Relaxed crystal structures

AgAlSi2O6 (C2/c), relaxed in HSE06:
{"group": "C2/c", "cell": {"a": 9.549, "b": 8.699, "c": 5.29, "beta": 107.19}, "sites": [["Ag", "4e", 0, 0.2988, 0.25], ["Al", "4e", 0, 0.9031, 0.25], ["Si", "8f", 0.2878, 0.0922, 0.2148], ["O", "8f", 0.109, 0.0692, 0.1206], ["O", "8f", 0.3586, 0.2599, 0.2725], ["O", "8f", 0.3474, 0.0046, -0.0067]]}

AgScSi2O6 (C2/c), relaxed in HSE06:
{"group": "C2/c", "cell": {"a": 9.957, "b": 9.203, "c": 5.38, "beta": 107.01}, "sites": [["Ag", "4e", 0, 0.2966, 0.25], ["Sc", "4e", 0, 0.8916, 0.25], ["Si", "8f", 0.2898, 0.0847, 0.2351], ["O", "8f", 0.1192, 0.0707, 0.1388], ["O", "8f", 0.3564, 0.2442, 0.2905], ["O", "8f", 0.3473, 0.0062, 0.0107]]}

AgTaSiO5 (C2/c), relaxed in HSE06:
{"group": "C2/c", "cell": {"a": 7.009, "b": 8.717, "c": 7.475, "beta": 116.79}, "sites": [["Ag", "4e", 0, 0.672, 0.25], ["Ta", "4a", 0, 0, 0], ["Si", "4e", 0, 0.321, 0.25], ["O", "4e", 0, 0.9357, 0.25], ["O", "8f", 0.6961, 0.0651, 0.8889], ["O", "8f", 0.9266, 0.2111, 0.3849]]}

LuAgSi2O6 (C2/c), relaxed in HSE06:
{"group": "C2/c", "cell": {"a": 10.162, "b": 9.59, "c": 5.415, "beta": 107.27}, "sites": [["Ag", "4e", 0, 0.2986, 0.25], ["Lu", "4e", 0, 0.8856, 0.25], ["Si", "8f", 0.2918, 0.0807, 0.2506], ["O", "8f", 0.1246, 0.0698, 0.1515], ["O", "8f", 0.3582, 0.2331, 0.3116], ["O", "8f", 0.3471, 0.0098, 0.0216]]}

Ag2ScAlSi4O12 (C2), relaxed in HSE06:
{"group": "C2", "cell": {"a": 9.748, "b": 8.924, "c": 5.359, "beta": 107.45}, "sites": [["Ag", "2a", 0, 0.298, 0], ["Ag", "2b", 0, 0.704, 0.5], ["Al", "2a", 0, 0.8956, 0], ["Sc", "2b", 0, 0.1022, 0.5], ["Si", "4c", 0.2913, 0.0902, 0.9792], ["Si", "4c", 0.7144, 0.9139, 0.5328], ["O", "4c", 0.1167, 0.068, 0.8984], ["O", "4c", 0.8895, 0.9262, 0.6453], ["O", "4c", 0.3641, 0.2531, 0.0358], ["O", "4c", 0.65, 0.7491, 0.4726], ["O", "4c", 0.3405, 0.006, 0.7465], ["O", "4c", 0.6473, 0.9941, 0.7459]]}
